Relaxed structures: In(101) on Ta-ended Ta2N(10−11) (ε-Fe2N structure)

The metal film is strained to fit the substrate, and the learned potential PET-MAD placed it. DFT then relaxed the substrate's upper half and the film's two nearest planes, with the rest of the film rigid.

The substrate's slab alone (36 N and 72 Ta atoms), relaxed in r2SCAN+rVV10:
108
Lattice="9.1474 -4.9132 0 10.5718 9.8264 0 0 0 30.2664" pbc="T T F"
N 2.681 1.328 5.5
N 9.897 1.328 5.5
N 7.967 6.242 5.5
N 15.183 6.242 5.5
Ta 4.726 1.009 5.64
Ta 11.942 1.009 5.64
Ta 10.012 5.923 5.64
Ta 17.228 5.922 5.64
Ta 9.775 -3.684 5.957
N 6.356 -0.297 6.042
N 13.572 -0.297 6.042
Ta 7.845 1.229 5.957
Ta 15.062 1.229 5.957
N 11.641 4.616 6.042
N 18.858 4.616 6.042
Ta 13.131 6.143 5.957
Ta 4.801 -1.769 6.505
Ta 12.018 -1.769 6.505
Ta 10.087 3.144 6.505
Ta 17.303 3.144 6.505
N 9.882 -1.759 6.614
N 7.951 3.155 6.614
N 15.168 3.155 6.614
N 13.237 8.068 6.614
Ta 7.747 -1.654 6.89
Ta 5.817 3.26 6.89
Ta 13.033 3.26 6.89
Ta 11.103 8.173 6.89
Ta 2.764 0.173 7.452
Ta 9.98 0.173 7.452
Ta 8.05 5.086 7.452
Ta 15.266 5.086 7.452
Ta 5.882 0.456 8.083
Ta 13.099 0.456 8.083
Ta 11.168 5.369 8.083
Ta 18.385 5.369 8.083
Ta 10.093 -2.638 8.646
Ta 8.162 2.275 8.646
Ta 15.379 2.275 8.646
Ta 13.448 7.189 8.646
N 7.955 -2.501 8.883
N 6.024 2.412 8.883
N 13.241 2.412 8.883
N 11.31 7.325 8.883
Ta 5.829 -2.422 9.107
Ta 3.898 2.492 9.107
Ta 11.115 2.492 9.107
Ta 9.184 7.405 9.107
N 2.437 0.958 9.438
N 9.654 0.958 9.438
N 7.723 5.871 9.438
N 14.94 5.871 9.438
Ta 8.183 -0.565 9.728
Ta 6.252 4.348 9.728
Ta 13.469 4.348 9.728
Ta 11.538 9.261 9.728
N 6.045 -0.46 9.996
N 13.262 -0.46 9.996
N 11.331 4.453 9.996
N 18.548 4.453 9.996
Ta 3.888 -0.361 10.258
Ta 11.11 -0.36 10.261
Ta 9.186 4.558 10.251
Ta 16.397 4.558 10.253
Ta 8.182 -3.385 10.904
Ta 6.248 1.509 10.878
Ta 13.466 1.508 10.87
Ta 11.529 6.442 10.894
Ta 7.27 6.653 11.348
Ta 14.479 6.651 11.348
Ta 1.99 1.743 11.354
Ta 9.216 1.747 11.35
Ta 6.244 -1.338 11.918
Ta 4.323 3.565 11.914
Ta 11.544 3.59 11.911
Ta 9.601 8.521 11.92
N 4.091 -1.222 12.195
N 11.32 -1.212 12.221
N 9.399 3.712 12.215
N 16.607 3.705 12.2
Ta 7.256 3.822 12.543
Ta 14.465 3.798 12.545
Ta 9.18 -1.076 12.619
Ta 12.525 8.725 12.615
N 13.014 2.244 12.812
N 5.796 2.254 12.825
N 11.066 7.169 12.917
N 7.72 -2.64 12.959
Ta 11.514 0.788 13.048
Ta 9.553 5.716 13.028
Ta 4.341 0.739 13.11
Ta 16.807 5.69 13.069
N 2.228 0.857 13.406
N 9.445 0.887 13.432
N 7.467 5.741 13.422
N 14.689 5.719 13.392
Ta 7.394 1.037 13.544
Ta 12.61 5.807 13.531
Ta 9.312 -3.914 13.554
Ta 14.544 0.912 13.55
Ta 4.315 -2.174 14.025
Ta 16.827 2.775 14.038
Ta 11.656 -2.131 14.052
Ta 9.752 2.833 14.065
Ta 6.85 -1.473 14.522
Ta 10.271 8.278 14.53
Ta 5.149 3.181 14.565
Ta 12.423 3.159 14.567

The strained film alone (60 In atoms), relaxed in r2SCAN+rVV10:
60
Lattice="9.1474 -4.9132 0 10.5718 9.8264 0 0 0 30.2664" pbc="T T F"
In 8.914 -2.472 16.673
In 5.864 -0.843 16.668
In 11.654 -0.847 16.677
In 2.822 0.794 16.672
In 8.587 0.796 16.676
In 14.382 0.794 16.674
In 5.552 2.427 16.681
In 11.315 2.428 16.677
In 8.274 4.066 16.683
In 14.037 4.072 16.674
In 10.982 5.713 16.677
In 16.757 5.713 16.685
In 7.958 7.35 16.669
In 13.702 7.344 16.674
In 10.657 8.994 16.681
In 10.004 -4.077 19.328
In 6.951 -2.437 19.327
In 3.906 -0.803 19.325
In 9.677 -0.806 19.326
In 6.629 0.838 19.325
In 12.404 0.829 19.325
In 3.579 2.471 19.326
In 9.358 2.468 19.329
In 15.128 2.471 19.325
In 6.305 4.112 19.33
In 12.082 4.103 19.327
In 17.851 4.112 19.33
In 14.799 5.745 19.326
In 9.032 5.75 19.328
In 11.757 7.382 19.33
In 8.081 -4.045 21.893
In 5.032 -2.407 21.893
In 10.805 -2.407 21.893
In 1.983 -0.769 21.893
In 7.756 -0.769 21.893
In 13.53 -0.769 21.893
In 4.707 0.869 21.893
In 10.48 0.869 21.893
In 7.431 2.506 21.893
In 13.205 2.506 21.893
In 10.155 4.144 21.893
In 15.929 4.144 21.893
In 7.106 5.782 21.893
In 12.88 5.782 21.893
In 9.831 7.42 21.893
In 8.772 -2.248 24.592
In 5.723 -0.61 24.592
In 11.496 -0.61 24.592
In 2.673 1.028 24.592
In 8.447 1.028 24.592
In 14.22 1.028 24.592
In 5.398 2.666 24.592
In 11.171 2.665 24.592
In 16.944 2.665 24.592
In 8.122 4.303 24.592
In 13.895 4.303 24.592
In 10.846 5.941 24.592
In 16.619 5.941 24.592
In 13.57 7.579 24.592
In 10.521 9.216 24.592

The substrate's slab alone (36 N and 72 Ta atoms), relaxed in r2SCAN+rVV10:
108
Lattice="9.1474 -4.9132 0 10.5718 9.8264 0 0 0 30.2664" pbc="T T F"
N 2.681 1.328 5.5
N 9.897 1.328 5.5
N 7.967 6.242 5.5
N 15.183 6.242 5.5
Ta 4.726 1.009 5.64
Ta 11.942 1.009 5.64
Ta 10.012 5.923 5.64
Ta 17.228 5.922 5.64
Ta 9.775 -3.684 5.957
N 6.356 -0.297 6.042
N 13.572 -0.297 6.042
Ta 7.845 1.229 5.957
Ta 15.062 1.229 5.957
N 11.641 4.616 6.042
N 18.858 4.616 6.042
Ta 13.131 6.143 5.957
Ta 4.801 -1.769 6.505
Ta 12.018 -1.769 6.505
Ta 10.087 3.144 6.505
Ta 17.303 3.144 6.505
N 9.882 -1.759 6.614
N 7.951 3.155 6.614
N 15.168 3.155 6.614
N 13.237 8.068 6.614
Ta 7.747 -1.654 6.89
Ta 5.817 3.26 6.89
Ta 13.033 3.26 6.89
Ta 11.103 8.173 6.89
Ta 2.764 0.173 7.452
Ta 9.98 0.173 7.452
Ta 8.05 5.086 7.452
Ta 15.266 5.086 7.452
Ta 5.882 0.456 8.083
Ta 13.099 0.456 8.083
Ta 11.168 5.369 8.083
Ta 18.385 5.369 8.083
Ta 10.093 -2.638 8.646
Ta 8.162 2.275 8.646
Ta 15.379 2.275 8.646
Ta 13.448 7.189 8.646
N 7.955 -2.501 8.883
N 6.024 2.412 8.883
N 13.241 2.412 8.883
N 11.31 7.325 8.883
Ta 5.829 -2.422 9.107
Ta 3.898 2.492 9.107
Ta 11.115 2.492 9.107
Ta 9.184 7.405 9.107
N 2.437 0.958 9.438
N 9.654 0.958 9.438
N 7.723 5.871 9.438
N 14.94 5.871 9.438
Ta 8.183 -0.565 9.728
Ta 6.252 4.348 9.728
Ta 13.469 4.348 9.728
Ta 11.538 9.261 9.728
N 6.045 -0.46 9.996
N 13.262 -0.46 9.996
N 11.331 4.453 9.996
N 18.548 4.453 9.996
Ta 3.891 -0.361 10.254
Ta 11.108 -0.361 10.254
Ta 9.177 4.552 10.254
Ta 16.394 4.552 10.254
Ta 8.177 -3.394 10.885
Ta 6.246 1.519 10.885
Ta 13.463 1.519 10.885
Ta 11.532 6.433 10.885
Ta 1.992 1.74 11.349
Ta 9.208 1.74 11.349
Ta 7.278 6.653 11.349
Ta 14.494 6.653 11.349
Ta 6.255 -1.324 11.917
Ta 4.324 3.59 11.917
Ta 11.541 3.589 11.917
Ta 9.61 8.503 11.917
N 4.11 -1.211 12.209
N 11.326 -1.211 12.209
N 9.396 3.702 12.209
N 16.612 3.702 12.209
Ta 9.185 -1.097 12.582
Ta 7.254 3.816 12.582
Ta 14.471 3.816 12.582
Ta 12.54 8.729 12.582
N 7.729 -2.656 12.877
N 5.799 2.257 12.877
N 13.015 2.257 12.877
N 11.085 7.17 12.877
Ta 4.307 0.782 13.056
Ta 11.524 0.782 13.056
Ta 9.593 5.695 13.056
Ta 16.81 5.695 13.056
N 2.213 0.845 13.413
N 9.43 0.845 13.413
N 7.499 5.758 13.413
N 14.715 5.758 13.413
Ta 9.297 -3.95 13.545
Ta 7.367 0.963 13.545
Ta 14.583 0.963 13.545
Ta 12.652 5.877 13.545
Ta 4.388 -2.132 14.043
Ta 11.604 -2.132 14.043
Ta 9.674 2.781 14.043
Ta 16.89 2.781 14.043
Ta 7.001 -1.622 14.544
Ta 5.07 3.292 14.544
Ta 12.287 3.292 14.544
Ta 10.356 8.205 14.544

The strained film alone (60 In atoms), relaxed in r2SCAN+rVV10:
60
Lattice="9.1474 -4.9132 0 10.5718 9.8264 0 0 0 30.2664" pbc="T T F"
In 8.623 -2.518 16.978
In 5.574 -0.881 16.978
In 11.347 -0.881 16.978
In 2.525 0.757 16.978
In 8.298 0.757 16.978
In 14.071 0.757 16.978
In 5.249 2.395 16.978
In 11.022 2.395 16.978
In 16.795 2.395 16.978
In 7.973 4.032 16.978
In 13.746 4.032 16.978
In 10.697 5.67 16.978
In 16.47 5.67 16.978
In 13.421 7.308 16.978
In 10.372 8.946 16.978
In 9.634 -4.093 19.616
In 6.585 -2.455 19.616
In 3.536 -0.817 19.616
In 9.309 -0.817 19.616
In 6.26 0.82 19.616
In 12.034 0.82 19.616
In 3.211 2.458 19.616
In 8.984 2.458 19.616
In 14.758 2.458 19.616
In 5.935 4.096 19.616
In 11.709 4.096 19.616
In 17.482 4.096 19.616
In 8.66 5.734 19.616
In 14.433 5.734 19.616
In 11.384 7.371 19.616
In 7.682 -3.997 22.166
In 4.633 -2.359 22.166
In 10.406 -2.359 22.166
In 1.584 -0.721 22.166
In 7.357 -0.721 22.166
In 13.13 -0.721 22.166
In 4.308 0.917 22.166
In 10.081 0.917 22.166
In 7.032 2.554 22.166
In 12.806 2.554 22.166
In 9.756 4.192 22.166
In 15.53 4.192 22.166
In 6.707 5.83 22.166
In 12.481 5.83 22.166
In 9.431 7.467 22.166
In 8.373 -2.2 24.865
In 5.323 -0.562 24.865
In 11.097 -0.562 24.865
In 2.274 1.076 24.865
In 8.048 1.076 24.865
In 13.821 1.076 24.865
In 4.998 2.713 24.865
In 10.772 2.713 24.865
In 16.545 2.713 24.865
In 7.723 4.351 24.865
In 13.496 4.351 24.865
In 10.447 5.989 24.865
In 16.22 5.989 24.865
In 13.171 7.627 24.865
In 10.122 9.264 24.865
